Relaxed structures from a DFT study of interstitial O in amorphous In-Ga-Zn oxide (In:Ga:Zn = 3:1:2)

They can include metastable forms and reference structures, such as a clean host or a free molecule. Learned potentials proposed many of the starting structures, and made any amorphous part.

A periodic cell (Ga12In36O97Zn24), relaxed in r2SCAN:
169
Lattice="12.9333 0 0 0 12.9333 0 0 0 12.9333" pbc="T T T"
O 7.145 6.741 0.213
O 5.103 3.002 0.255
O 8.033 4.146 0.3
O 7.114 10.567 0.314
Ga 1.098 4.939 0.483
O 7.678 0.705 0.606
Zn 3.304 2.454 0.755
O 10.308 2.965 0.92
In 6.134 4.83 0.857
O 10.697 12.631 0.875
O 12.245 5.064 1.05
O 4.306 5.652 0.955
In 8.914 11.539 1.07
Zn 11.191 6.701 1.22
Zn 8.528 7.746 1.25
Ga 12.743 11.672 1.245
O 0.171 0.544 1.305
O 1.798 6.553 1.299
Zn 5.925 9.228 1.331
O 12.135 8.44 1.364
In 1.3 8.673 1.382
O 1.995 3.712 1.516
O 9.65 9.594 1.601
O 1.634 10.943 1.891
In 3.591 11.782 1.983
O 3.091 0.93 2.146
O 5.604 12.562 2.083
In 10.875 1.358 2.195
In 8.959 4.249 2.235
O 9.57 6.368 2.26
Ga 7.262 1 2.458
O 7.176 8.407 2.608
In 3.161 5.343 2.666
Ga 11.141 9.37 2.66
O 4.741 10.047 2.744
O 8.779 2.131 2.81
O 12.164 10.852 2.843
O 6.926 4.903 2.882
O 8.064 12.182 2.939
In 1.195 1.288 3.02
O 12.469 2.476 3.153
In 12.495 4.507 3.324
Zn 4.17 1.877 3.526
O 6.071 1.927 3.486
O 1.626 8.656 3.455
O 12.125 6.582 3.728
O 4.271 6.848 3.685
In 6.235 11.262 3.686
O 10.405 4.292 3.798
In 6.414 6.809 3.819
O 4.109 3.865 3.882
O 10.702 0.276 3.966
Zn 8.483 8.893 4
O 1.477 5.227 4.053
In 1.03 10.71 4.125
In 3.682 8.794 4.221
O 10.437 8.852 4.265
In 10.181 6.354 4.393
O 2.447 1.831 4.643
Zn 9.414 2.505 4.639
O 0.638 12.752 4.575
In 6.238 3.677 4.66
O 3.087 10.734 4.821
In 9.094 12.164 4.811
O 8.301 7.105 4.888
In 0.784 7.247 4.909
O 7.76 10.387 5.006
O 5.549 8.391 5.335
In 2.408 3.803 5.351
O 5.499 12.268 5.361
O 8.178 0.907 5.457
O 6.142 5.603 5.62
In 11.809 0.548 5.735
O 8.204 3.77 5.656
Zn 11.208 9.856 5.721
O 0.199 9.65 5.755
Zn 1.865 0.529 5.991
O 2.577 7.644 5.958
O 10.73 2.281 6.075
In 4.434 6.643 6.233
Ga 4.122 11.407 6.218
O 10.566 11.684 6.28
O 5.542 2.595 6.368
O 0.507 3.745 6.353
O 10.312 5.875 6.535
In 6.536 0.801 6.65
In 8.047 5.697 6.629
O 3.533 4.82 6.714
In 6.836 9.252 6.716
O 12.85 6.809 6.854
O 2.887 12.352 7.149
O 0.277 0.741 7.335
O 2.95 2.239 7.359
In 9.222 2.736 7.392
In 12.03 4.81 7.367
O 4.921 10.236 7.457
Ga 4.5 3.474 7.602
Zn 10.991 7.411 7.638
O 10.955 9.301 7.6
Zn 1.028 2.518 7.741
O 7.652 7.536 7.675
Zn 0.221 9.872 7.688
Zn 1.631 7.126 7.763
O 7.783 10.633 7.999
O 7.931 1.369 8.185
O 4.457 7.478 8.184
In 9.889 10.977 8.213
O 5.34 12.921 8.214
Ga 3.636 0.747 8.301
O 8.428 4.457 8.386
O 5.401 4.782 8.631
O 10.973 3.356 8.703
O 1.607 8.848 8.746
In 3.625 9.289 8.865
O 2.357 5.853 9.037
Zn 0.509 12.765 9.109
O 4.709 2.293 9.222
O 12.77 10.99 9.197
In 6.102 11.223 9.159
Ga 4.184 5.995 9.258
O 10.014 6.867 9.285
O 12.411 5.688 9.417
Ga 8.257 7.378 9.396
O 0.931 3.255 9.538
O 2.351 0.572 9.636
Zn 9.962 4.817 9.562
O 9.921 12.407 9.594
Zn 6.957 4.268 9.678
In 8.26 0.818 10.097
Zn 11.984 2.499 10.138
Ga 1.064 5.062 10.052
O 4.102 3.088 10.339
O 5.114 9.71 10.282
Zn 2.266 2.372 10.541
O 7.483 6.047 10.483
O 7.754 8.713 10.554
O 2.611 10.773 10.556
Zn 11.361 6.781 10.746
In 0.768 9.773 10.729
O 12.57 0.691 10.767
O 7.148 12.061 10.792
O 7.135 2.668 10.863
O 4.511 6.538 10.959
O 12.174 8.444 11.085
O 9.758 1.485 11.384
Zn 7.977 10.38 11.368
In 3.082 12.636 11.423
O 4.98 0.605 11.507
Ga 5.447 2.362 11.505
O 10.377 5.002 11.482
In 6.184 7.665 11.481
In 10.904 12.562 11.502
O 1.706 5.375 11.753
Zn 3.79 9.793 11.909
O 12.688 3.174 11.956
O 9.711 10.859 12.011
Zn 8.65 5.825 12.141
O 2.301 1.487 12.272
O 2.063 8.707 12.366
Zn 0.37 1.426 12.529
In 10.973 9.284 12.542
O 12.526 10.925 12.487
In 3.227 6.851 12.561
Zn 8.586 2.329 12.686
Ga 11.27 3.963 12.713
O 9.991 7.403 12.661
O 4.816 8.463 12.905
O 4.037 11.467 12.908
In 6.055 12.376 12.851

A periodic cell (Ga12In36O97Zn24), relaxed in HSE06:
169
Lattice="12.9333 0 0 0 12.9333 0 0 0 12.9333" pbc="T T T"
O 5.076 3.021 0.239
O 7.158 6.702 0.223
O 8.024 4.131 0.312
O 7.137 10.596 0.31
Ga 1.116 4.937 0.487
O 7.617 0.756 0.6
Zn 3.287 2.427 0.749
O 10.556 12.763 0.77
O 10.306 2.981 0.923
In 6.138 4.806 0.876
O 12.262 5.066 1.045
O 4.332 5.668 0.961
In 8.924 11.536 1.063
Zn 11.195 6.701 1.223
O 0.167 0.474 1.308
O 1.824 6.527 1.316
Zn 8.546 7.716 1.257
Zn 5.947 9.246 1.339
Ga 0.025 11.585 1.262
O 12.154 8.419 1.403
In 1.31 8.608 1.416
O 2.022 3.719 1.505
O 9.7 9.63 1.598
O 1.729 10.906 1.93
In 3.644 11.786 1.989
O 5.62 12.567 2.099
O 3.078 0.912 2.164
In 10.856 1.345 2.183
In 8.961 4.233 2.239
O 9.586 6.337 2.265
Ga 7.251 1.007 2.456
O 7.204 8.386 2.602
In 3.181 5.328 2.661
Ga 11.172 9.394 2.67
O 8.78 2.125 2.805
O 4.78 10.054 2.77
O 12.243 10.84 2.831
O 6.931 4.902 2.889
O 8.069 12.18 2.919
In 1.176 1.253 3.024
O 12.475 2.466 3.078
In 12.482 4.484 3.305
Zn 4.154 1.891 3.531
O 6.059 1.961 3.458
O 1.626 8.633 3.482
O 4.286 6.848 3.668
In 6.251 11.286 3.702
O 10.407 4.274 3.799
O 12.128 6.541 3.76
In 6.425 6.806 3.818
O 10.715 0.25 3.947
O 4.103 3.874 3.895
O 1.472 5.197 4.032
Zn 8.498 8.884 4.008
In 3.7 8.78 4.22
In 1.058 10.695 4.167
O 10.453 8.88 4.262
In 10.186 6.319 4.392
O 2.41 1.85 4.63
Zn 9.373 2.471 4.65
O 0.642 12.742 4.583
In 6.235 3.679 4.662
O 3.098 10.696 4.835
In 9.093 12.169 4.786
O 8.321 7.084 4.878
In 0.814 7.175 4.897
O 7.758 10.384 4.998
In 2.39 3.803 5.349
O 5.558 8.367 5.338
O 8.113 0.874 5.388
O 5.486 12.278 5.354
O 6.15 5.602 5.614
In 11.798 0.514 5.735
O 8.2 3.769 5.668
Zn 11.211 9.865 5.74
O 0.197 9.73 5.8
O 2.587 7.609 5.942
Zn 1.855 0.55 6.001
O 10.686 2.206 6.076
In 4.441 6.624 6.227
Ga 4.125 11.407 6.213
O 10.531 11.697 6.274
O 5.531 2.6 6.36
O 0.499 3.779 6.375
O 10.321 5.882 6.54
In 6.527 0.817 6.638
In 8.051 5.702 6.621
O 3.528 4.811 6.696
In 6.829 9.248 6.71
O 12.856 6.841 6.845
O 2.89 12.353 7.134
O 0.259 0.742 7.335
O 2.928 2.226 7.342
In 9.243 2.771 7.403
In 12.053 4.867 7.39
O 4.926 10.231 7.432
Ga 4.481 3.469 7.591
Zn 10.957 7.443 7.625
O 10.901 9.327 7.606
Zn 1.007 2.525 7.741
O 7.659 7.539 7.667
Zn 0.262 9.915 7.712
Zn 1.635 7.151 7.764
O 7.757 10.625 7.993
O 7.947 1.384 8.14
O 4.463 7.464 8.166
In 9.842 10.999 8.194
O 5.336 12.927 8.193
Ga 3.623 0.743 8.293
O 8.428 4.478 8.379
O 5.37 4.773 8.635
O 10.981 3.397 8.687
O 1.647 8.871 8.751
In 3.651 9.271 8.834
O 2.356 5.859 9.032
In 6.093 11.243 9.143
Zn 0.491 12.769 9.127
O 4.663 2.299 9.205
O 12.784 10.985 9.229
Ga 4.176 6.001 9.258
O 10.005 6.893 9.293
O 12.428 5.708 9.419
Ga 8.243 7.392 9.396
O 0.923 3.263 9.547
O 2.353 0.556 9.636
Zn 9.962 4.845 9.562
O 9.867 12.408 9.582
Zn 6.945 4.278 9.656
In 8.21 0.844 10.06
Zn 11.966 2.514 10.148
Ga 1.074 5.068 10.055
O 5.053 9.798 10.248
O 4.089 3.047 10.319
Zn 2.246 2.349 10.541
O 7.494 6.048 10.482
O 7.688 8.72 10.54
Zn 11.368 6.806 10.735
O 2.554 10.795 10.659
O 12.515 0.681 10.773
O 7.093 2.671 10.824
In 0.756 9.792 10.773
O 7.146 12.072 10.77
O 4.506 6.568 10.949
O 12.201 8.443 11.135
O 9.71 1.544 11.309
Zn 7.989 10.387 11.358
In 3.093 12.637 11.435
O 4.977 0.607 11.513
Ga 5.432 2.365 11.508
O 10.395 5.017 11.488
In 6.207 7.615 11.516
In 10.81 12.625 11.494
O 1.706 5.381 11.757
Zn 3.793 9.801 11.925
O 12.67 3.147 11.968
O 9.74 10.845 11.987
Zn 8.658 5.8 12.149
O 2.276 1.459 12.272
O 2.098 8.677 12.429
Zn 0.34 1.387 12.534
In 3.249 6.849 12.572
In 10.995 9.295 12.576
O 12.579 10.858 12.557
Zn 8.592 2.318 12.695
Ga 11.277 3.971 12.722
O 9.989 7.427 12.685
In 6.067 12.389 12.846
O 4.864 8.475 12.891
O 4.074 11.481 12.923

A periodic cell (Ga12In36O97Zn24, charge -1, net moment 1 μB), relaxed in r2SCAN:
169
Lattice="12.9333 0 0 0 12.9333 0 0 0 12.9333" pbc="T T T"
O 4.824 8.451 0.015
O 4.031 11.47 0.006
Zn 3.21 3.23 0.196
O 7.138 6.74 0.194
O 8.055 4.123 0.261
O 7.105 10.574 0.311
Ga 0.997 5.066 0.414
O 7.667 0.716 0.627
In 6.16 4.822 0.743
O 10.288 2.945 0.93
O 10.682 12.637 0.883
O 4.287 5.49 0.99
In 8.913 11.526 1.09
O 12.189 5.005 1.2
Ga 12.796 11.648 1.236
O 0.194 0.526 1.26
O 1.824 6.578 1.269
Zn 11.185 6.672 1.257
Zn 8.524 7.729 1.28
O 12.125 8.419 1.353
In 1.296 8.672 1.358
Zn 5.949 9.23 1.354
O 1.898 3.789 1.533
O 9.643 9.587 1.62
O 1.63 10.885 1.838
In 3.601 11.738 2.037
O 5.641 12.558 2.112
In 10.874 1.347 2.204
In 8.933 4.229 2.25
O 3.06 0.779 2.261
O 9.551 6.341 2.291
Ga 7.244 0.979 2.501
O 7.187 8.386 2.626
In 3.118 5.324 2.703
Ga 11.144 9.365 2.656
O 8.764 2.113 2.817
O 4.776 10.037 2.766
O 12.164 10.851 2.831
O 6.901 4.866 2.852
In 1.206 1.292 2.994
O 8.079 12.157 2.956
O 12.454 2.432 3.197
Zn 4.11 1.908 3.415
In 12.511 4.476 3.355
O 1.594 8.657 3.438
O 6.022 1.964 3.458
O 4.308 6.873 3.532
In 6.251 11.258 3.722
O 10.393 4.261 3.821
O 12.144 6.558 3.783
In 6.401 6.763 3.811
O 4.094 3.869 3.949
O 10.682 0.269 3.981
Zn 8.482 8.866 4.025
O 1.488 5.224 4.118
In 1.025 10.695 4.114
In 3.685 8.758 4.204
O 10.441 8.842 4.265
In 10.191 6.327 4.4
Zn 9.384 2.494 4.647
O 0.633 12.732 4.574
O 2.4 1.871 4.665
In 6.183 3.645 4.724
O 3.093 10.74 4.764
In 9.081 12.166 4.842
O 8.294 7.063 4.89
In 0.827 7.26 4.959
O 7.768 10.363 5.035
O 8.057 0.896 5.352
In 2.427 3.803 5.422
O 5.559 8.353 5.366
O 5.512 12.215 5.43
O 6.092 5.593 5.646
In 11.819 0.55 5.72
O 8.165 3.752 5.673
Zn 11.203 9.852 5.724
O 2.68 7.71 5.832
O 0.198 9.657 5.767
Zn 1.866 0.534 5.977
O 10.699 2.263 6.087
Ga 4.089 11.353 6.205
In 4.388 6.63 6.311
O 10.556 11.683 6.296
O 0.497 3.703 6.366
O 5.547 2.625 6.544
O 10.289 5.841 6.547
In 8.024 5.694 6.623
In 6.509 0.791 6.682
In 6.825 9.232 6.744
O 12.815 6.829 6.818
O 3.496 4.8 6.866
O 2.883 12.332 7.129
O 0.265 0.732 7.335
In 11.999 4.762 7.337
O 2.939 2.181 7.405
In 9.208 2.742 7.411
O 4.873 10.229 7.505
Zn 10.957 7.388 7.629
O 10.895 9.273 7.581
O 7.735 7.539 7.705
Zn 0.238 9.852 7.684
Zn 1.001 2.505 7.784
Ga 4.424 3.423 7.799
O 7.74 10.633 8.02
O 8.055 1.208 8.104
In 9.861 10.956 8.215
O 5.34 0.063 8.336
Ga 3.596 0.684 8.338
Zn 1.159 6.945 8.258
O 4.493 7.444 8.253
O 8.43 4.465 8.38
O 10.958 3.349 8.741
O 5.366 4.725 8.789
O 1.561 8.786 8.807
In 3.593 9.225 8.896
Zn 0.468 12.74 9.11
O 12.589 5.718 9.214
O 12.774 10.954 9.181
In 6.056 11.219 9.194
O 2.344 5.854 9.317
Ga 4.166 5.991 9.344
O 10.12 6.831 9.353
Ga 8.36 7.384 9.426
O 2.295 0.459 9.638
O 4.218 2.476 9.604
O 0.913 3.231 9.586
Zn 9.947 4.805 9.591
O 9.958 12.345 9.63
Zn 7.008 4.315 9.72
In 8.312 0.773 10.067
Zn 11.959 2.454 10.181
Ga 1.055 4.971 10.33
O 5.125 9.648 10.31
Zn 2.414 2.373 10.371
O 7.549 6.066 10.491
O 7.83 8.725 10.563
O 2.624 10.75 10.582
O 7.153 2.579 10.66
O 12.579 0.649 10.786
Zn 11.602 6.664 10.76
In 0.762 9.768 10.752
O 7.166 12.052 10.783
O 12.051 8.516 10.939
O 4.588 6.544 11.021
Ga 5.385 2.279 11.066
O 4.993 0.531 11.439
O 9.775 1.467 11.378
Zn 7.997 10.404 11.37
O 10.394 4.991 11.493
In 6.214 7.739 11.47
In 10.925 12.545 11.55
In 3.062 12.654 11.471
O 0.235 5.942 11.763
O 2.275 4.749 11.905
Zn 3.779 9.782 11.947
O 12.636 3.13 11.969
O 9.719 10.851 12.048
O 2.38 1.618 12.184
Zn 8.692 5.848 12.154
O 2.075 8.654 12.334
Zn 0.47 1.451 12.508
In 10.948 9.241 12.532
O 12.526 10.882 12.49
O 5.05 3.237 12.607
In 3.307 6.805 12.617
Zn 8.619 2.286 12.707
O 9.961 7.389 12.733
Ga 11.28 3.974 12.762
In 6.047 12.402 12.869

A periodic cell (Ga12In36O97Zn24, charge -1, net moment 1 μB), relaxed in HSE06:
169
Lattice="12.9333 0 0 0 12.9333 0 0 0 12.9333" pbc="T T T"
O 4.082 11.483 0.029
O 7.164 6.694 0.209
Zn 3.231 3.024 0.294
O 8.054 4.107 0.276
O 7.126 10.609 0.316
Ga 1.054 5.042 0.451
O 7.609 0.764 0.631
In 6.171 4.791 0.764
O 10.552 12.753 0.806
O 10.299 2.971 0.939
O 4.35 5.571 1.014
In 8.919 11.519 1.09
O 12.228 5.005 1.201
Ga 0.019 11.575 1.242
O 0.197 0.459 1.27
O 1.862 6.544 1.309
Zn 11.203 6.67 1.264
Zn 8.544 7.697 1.289
O 12.149 8.405 1.389
In 1.312 8.613 1.396
Zn 5.971 9.259 1.361
O 1.965 3.777 1.52
O 9.689 9.614 1.615
O 1.709 10.841 1.868
In 3.644 11.74 2.04
O 5.646 12.563 2.138
In 10.855 1.345 2.201
O 3.049 0.77 2.269
In 8.94 4.218 2.253
O 9.577 6.313 2.295
Ga 7.241 0.987 2.503
O 7.212 8.369 2.618
In 3.161 5.311 2.7
Ga 11.172 9.383 2.666
O 8.768 2.112 2.817
O 4.803 10.042 2.796
O 12.228 10.843 2.817
O 6.914 4.864 2.857
O 8.082 12.157 2.941
In 1.186 1.235 3.017
O 12.472 2.426 3.125
In 12.496 4.453 3.346
Zn 4.106 1.893 3.441
O 6.02 1.984 3.447
O 1.596 8.635 3.472
O 4.314 6.851 3.59
In 6.262 11.281 3.739
O 10.396 4.246 3.823
O 12.151 6.515 3.811
In 6.419 6.761 3.803
O 4.092 3.858 3.949
O 10.697 0.252 3.966
Zn 8.501 8.861 4.032
O 1.493 5.189 4.089
In 1.045 10.682 4.136
In 3.702 8.751 4.223
O 10.462 8.866 4.262
In 10.199 6.302 4.399
O 0.63 12.719 4.585
O 2.377 1.865 4.665
Zn 9.356 2.474 4.66
In 6.184 3.641 4.726
O 3.095 10.713 4.777
In 9.083 12.173 4.816
O 8.316 7.046 4.878
In 0.86 7.181 4.94
O 7.768 10.367 5.021
O 8.021 0.865 5.321
In 2.416 3.791 5.408
O 5.574 8.338 5.355
O 5.494 12.242 5.417
O 6.117 5.584 5.628
In 11.798 0.514 5.732
O 8.162 3.744 5.687
O 2.683 7.679 5.836
O 0.193 9.756 5.806
Zn 11.2 9.851 5.764
Zn 1.846 0.537 5.995
O 10.666 2.2 6.091
Ga 4.09 11.368 6.195
In 4.4 6.592 6.262
O 10.524 11.706 6.292
O 0.494 3.748 6.381
O 5.532 2.618 6.532
O 10.299 5.841 6.542
In 8.033 5.696 6.613
In 6.508 0.806 6.676
In 6.824 9.229 6.728
O 3.509 4.775 6.824
O 12.814 6.874 6.801
O 2.875 12.321 7.127
O 0.247 0.737 7.333
In 12.019 4.825 7.348
O 2.921 2.173 7.408
In 9.229 2.766 7.422
O 4.881 10.219 7.45
O 10.696 9.275 7.545
Zn 10.915 7.418 7.623
O 7.701 7.53 7.687
Zn 0.402 9.967 7.666
Zn 0.977 2.514 7.773
Ga 4.408 3.408 7.789
O 7.689 10.648 8.001
O 8.05 1.242 8.084
Zn 1.174 7.009 8.225
O 4.537 7.396 8.197
In 9.79 10.985 8.19
O 5.322 0.069 8.311
Ga 3.576 0.68 8.34
O 8.434 4.479 8.37
O 10.971 3.395 8.723
O 5.336 4.696 8.8
O 1.633 8.834 8.799
In 3.654 9.155 8.807
Zn 0.453 12.75 9.132
O 12.595 5.776 9.207
O 2.348 5.859 9.246
O 12.787 10.952 9.165
In 6.031 11.24 9.174
Ga 4.167 5.987 9.327
O 10.077 6.856 9.34
Ga 8.321 7.398 9.41
O 2.293 0.448 9.645
O 4.186 2.475 9.613
O 0.896 3.24 9.584
Zn 9.951 4.845 9.583
O 9.892 12.34 9.626
Zn 7.003 4.317 9.692
In 8.256 0.791 10.044
Zn 11.928 2.468 10.193
Ga 1.058 4.991 10.253
O 5.005 9.76 10.25
Zn 2.382 2.351 10.367
O 7.554 6.064 10.493
O 7.728 8.739 10.528
O 7.102 2.584 10.626
Zn 11.589 6.701 10.739
O 12.517 0.633 10.783
In 0.724 9.804 10.777
O 2.498 10.818 10.764
O 7.141 12.059 10.765
O 4.56 6.611 10.984
O 12.096 8.514 11.012
Ga 5.355 2.296 11.072
O 9.726 1.504 11.321
Zn 7.991 10.409 11.365
O 4.974 0.555 11.471
O 10.436 5.006 11.494
In 6.246 7.663 11.515
In 10.838 12.584 11.544
In 3.064 12.662 11.502
O 0.337 5.849 11.79
O 2.298 4.836 11.86
O 12.616 3.082 11.983
Zn 3.767 9.799 11.95
O 9.725 10.835 12.033
O 2.331 1.589 12.185
Zn 8.717 5.823 12.156
O 2.12 8.615 12.41
Zn 0.414 1.394 12.512
O 12.53 10.853 12.541
O 5.024 3.236 12.632
In 3.343 6.832 12.638
In 10.963 9.251 12.562
Zn 8.64 2.273 12.73
Ga 11.305 3.986 12.771
O 9.971 7.401 12.752
O 4.886 8.481 12.919
In 6.054 12.421 12.872

A periodic cell (Ga12In36O97Zn24, charge -1, net moment 1 μB), relaxed in HSE06:
169
Lattice="12.9333 0 0 0 12.9333 0 0 0 12.9333" pbc="T T T"
O 4.09 11.452 0.046
In 6.085 12.381 0.01
Zn 3.178 3.401 0.111
O 7.171 6.637 0.239
O 8.035 4.032 0.341
Ga 1.005 5.209 0.337
O 7.121 10.56 0.336
O 7.721 0.65 0.694
In 6.165 4.76 0.838
O 10.343 2.955 0.932
O 4.38 5.663 1.041
O 10.711 12.649 0.969
In 8.919 11.54 1.096
O 12.212 5.028 1.206
O 1.865 6.725 1.179
Zn 11.212 6.688 1.218
Ga 12.47 11.757 1.216
O 0.26 0.498 1.256
Zn 8.554 7.67 1.29
O 12.159 8.429 1.337
In 1.323 8.772 1.353
Zn 5.966 9.219 1.353
O 1.913 3.974 1.499
O 9.689 9.608 1.602
O 1.73 10.819 1.922
In 3.646 11.672 2.097
O 5.662 12.517 2.169
O 3.069 0.708 2.296
In 10.887 1.417 2.263
In 8.974 4.217 2.264
O 9.604 6.311 2.291
Ga 7.296 0.957 2.557
O 7.218 8.333 2.606
Ga 11.176 9.344 2.648
In 3.135 5.345 2.675
O 8.811 2.104 2.839
O 4.84 9.984 2.807
O 12.193 10.835 2.815
O 6.937 4.858 2.891
In 1.215 1.181 3.045
O 8.113 12.126 2.971
O 12.541 2.442 3.157
In 12.56 4.483 3.299
Zn 4.127 1.891 3.381
O 6.047 1.991 3.403
O 1.629 8.614 3.469
O 4.286 6.789 3.715
O 10.439 4.234 3.817
O 12.178 6.531 3.807
In 6.429 6.75 3.823
In 6.29 11.234 3.755
O 4.096 3.845 3.901
O 10.743 0.269 3.991
Zn 8.513 8.833 4.016
O 1.523 5.248 4.109
In 1.066 10.691 4.072
In 3.705 8.755 4.237
O 10.472 8.836 4.247
In 10.236 6.291 4.4
O 0.651 12.707 4.626
O 2.412 1.844 4.685
Zn 9.393 2.485 4.686
In 6.196 3.621 4.72
O 3.128 10.751 4.742
In 9.126 12.171 4.822
O 8.341 7.024 4.876
In 0.871 7.243 4.961
O 7.809 10.34 5.024
O 8.03 0.851 5.3
O 5.615 8.316 5.307
In 2.421 3.787 5.36
O 5.528 12.238 5.412
O 6.138 5.549 5.638
O 8.179 3.716 5.699
Zn 11.228 9.827 5.727
In 11.837 0.51 5.766
O 0.222 9.741 5.757
O 2.704 7.758 5.914
Zn 1.892 0.534 6.038
O 10.681 2.177 6.122
In 4.376 6.532 6.172
Ga 4.108 11.387 6.176
O 10.553 11.678 6.285
O 0.516 3.738 6.362
O 5.544 2.59 6.519
O 10.313 5.828 6.547
In 8.059 5.673 6.607
In 6.535 0.786 6.678
In 6.852 9.187 6.692
O 3.507 4.728 6.814
O 12.811 6.889 6.787
O 2.906 12.293 7.175
In 12.047 4.82 7.335
O 0.292 0.755 7.366
O 4.913 10.169 7.364
O 2.944 2.115 7.476
In 9.245 2.747 7.452
O 10.807 9.268 7.544
Zn 0.351 9.961 7.632
Zn 10.911 7.395 7.657
O 7.732 7.513 7.674
Zn 1.016 2.552 7.778
Ga 4.414 3.358 7.776
O 7.691 10.593 7.996
O 8.07 1.212 8.096
O 4.603 7.303 8.124
In 9.784 10.93 8.152
O 5.362 0.029 8.306
Zn 1.095 7.003 8.275
Ga 3.622 0.635 8.424
O 8.436 4.469 8.375
In 3.629 9.027 8.572
O 10.987 3.388 8.714
O 5.292 4.62 8.849
O 1.601 8.858 8.818
O 12.838 10.988 9.144
In 5.998 11.17 9.142
O 12.575 5.782 9.179
Zn 0.512 12.782 9.154
O 2.315 5.909 9.284
Ga 4.136 5.951 9.295
O 10.038 6.858 9.366
Ga 8.278 7.384 9.417
O 4.232 2.373 9.641
O 0.94 3.295 9.585
Zn 9.972 4.841 9.576
O 9.883 12.277 9.588
Zn 7.006 4.289 9.682
O 2.379 0.346 9.77
In 8.231 0.717 10.056
Zn 12.006 2.508 10.149
O 4.685 9.893 10.134
Zn 2.413 2.387 10.346
Ga 1.039 5.055 10.377
O 7.51 6.05 10.497
O 7.586 8.746 10.481
O 7.146 2.562 10.63
In 0.632 9.76 10.729
O 12.537 0.665 10.763
Zn 11.545 6.728 10.773
O 7.071 12.002 10.75
O 4.531 6.686 10.909
O 11.919 8.614 10.899
Ga 5.403 2.331 11.115
O 2.239 11.059 11.058
O 9.675 1.318 11.404
Zn 7.943 10.375 11.38
In 10.893 12.5 11.443
O 10.278 4.876 11.498
In 6.251 7.567 11.556
O 5.032 0.628 11.651
O 0.061 5.879 11.776
In 3.105 12.857 11.757
O 12.601 3.107 11.942
O 2.353 4.868 11.872
Zn 3.777 9.826 11.898
O 9.649 10.882 12.059
O 2.319 1.765 12.21
Zn 8.673 5.741 12.17
O 2.076 8.785 12.248
Zn 0.408 1.461 12.522
O 12.382 10.916 12.5
O 5.051 3.346 12.607
In 3.336 6.816 12.567
In 10.889 9.261 12.551
O 9.941 7.389 12.721
Zn 8.679 2.242 12.758
Ga 11.317 4.026 12.752
O 4.866 8.491 12.877
